Relaxed point defects in CaZr2Li2N4 (R-3m)

Each is one defect in a periodic cell, named by the atoms that it adds and removes. Nearby atoms may have rearranged, and its site needn't be the most stable one. Unless it was free, the lattice is the bulk crystal's, which may come from another functional.

One N vacancy (Ca12Li24N47Zr24), relaxed in r2SCAN:
107
Lattice="9.887 5.7082 0 0 -11.4165 0 3.2957 -15.222 -11.0177" pbc="T T T"
Ca 3.296 -15.224 -11.011
N 3.295 -22.848 -9.421
N 4.946 -19.984 -9.417
N 8.234 -19.978 -9.416
N 3.296 -17.105 -9.396
N 6.577 -17.119 -9.422
N 9.883 -17.12 -9.417
N 4.925 -14.281 -9.392
N 8.245 -14.269 -9.417
N 11.532 -14.276 -9.417
N 6.596 -11.412 -9.417
N 9.901 -11.41 -9.422
N 11.554 -8.572 -9.394
Zr 5.034 -16.226 -8.286
Zr 3.295 -13.217 -8.29
Zr 11.446 -10.518 -8.286
Zr 3.295 -19.017 -8.214
Zr 6.609 -19.049 -8.206
Zr 8.266 -16.179 -8.203
Zr 11.526 -16.149 -8.205
Zr 6.581 -13.325 -8.213
Zr 9.869 -13.341 -8.207
Zr 8.212 -10.471 -8.204
Zr 4.952 -10.441 -8.204
Zr 9.897 -7.618 -8.213
N 4.947 -18.065 -7.01
N 6.585 -15.228 -7.012
N 9.887 -15.221 -7
N 4.934 -12.368 -7.011
N 8.234 -12.369 -7.005
N 11.532 -12.356 -7.011
N 3.296 -9.506 -7.006
N 6.591 -9.512 -7
N 9.895 -9.52 -7.012
N 8.245 -6.66 -7.005
N 11.544 -6.66 -7.01
Li 3.296 -17.2 -6.108
Li 6.589 -17.123 -6.134
Li 8.223 -14.272 -6.121
Li 11.542 -14.256 -6.121
Li 5.009 -14.232 -6.107
Li 3.295 -11.421 -6.135
Li 6.582 -11.43 -6.121
Li 9.891 -11.414 -6.135
Li 8.256 -8.562 -6.121
Li 4.935 -8.548 -6.121
Li 11.471 -8.524 -6.108
Li 9.896 -5.722 -6.12
Li 1.666 -12.359 -4.869
Li 4.924 -12.358 -4.87
Li 8.244 -12.367 -4.879
Li 3.294 -9.519 -4.878
Li 6.592 -9.513 -4.877
Li 9.888 -9.533 -4.869
Li 1.63 -6.651 -4.87
Li 8.235 -6.658 -4.878
Li 4.962 -6.649 -4.87
Li 6.591 -3.827 -4.869
Li 9.887 -3.806 -4.876
Li 3.295 -15.222 -4.817
N 1.647 -14.273 -4.008
N 4.944 -14.273 -4.009
N 3.295 -11.414 -4.007
N 6.588 -11.419 -4.009
N 9.884 -11.419 -4.007
N 1.647 -8.562 -4.01
N 4.944 -8.562 -4.008
N 8.242 -8.566 -4.01
N 3.295 -5.71 -4.008
N 6.594 -5.711 -4.006
N 9.889 -5.71 -4.007
N 8.237 -2.859 -4.009
Zr 3.295 -13.315 -2.792
Zr 1.648 -10.462 -2.8
Zr 4.944 -10.461 -2.803
Zr 8.238 -10.467 -2.802
Zr 3.297 -7.607 -2.812
Zr 6.595 -7.61 -2.8
Zr 9.888 -7.609 -2.808
Zr 1.646 -4.758 -2.795
Zr 4.944 -4.756 -2.795
Zr 8.242 -4.758 -2.8
Zr 6.589 -1.901 -2.812
Zr 9.885 -1.903 -2.8
N 1.651 -12.368 -1.588
N 3.295 -9.513 -1.587
N 6.592 -9.514 -1.59
N 1.646 -6.661 -1.589
N 4.946 -6.659 -1.59
N 8.239 -6.662 -1.589
N 3.295 -3.805 -1.587
N 6.591 -3.807 -1.586
N 9.887 -3.804 -1.588
N 4.941 -0.951 -1.589
N 8.238 -0.953 -1.591
N 9.887 1.9 -1.587
Ca 1.66 -8.555 -0.024
Ca 4.94 -8.563 -0.007
Ca 3.296 -5.709 -0.002
Ca 6.582 -5.702 -0.021
Ca 1.645 -2.866 -0.02
Ca 4.947 -2.855 -0.004
Ca 8.226 -2.848 -0.024
Ca 3.306 0.008 -0.021
Ca 6.591 0 -0.005
Ca 9.886 0.002 -0.005
Ca 8.241 2.841 -0.022
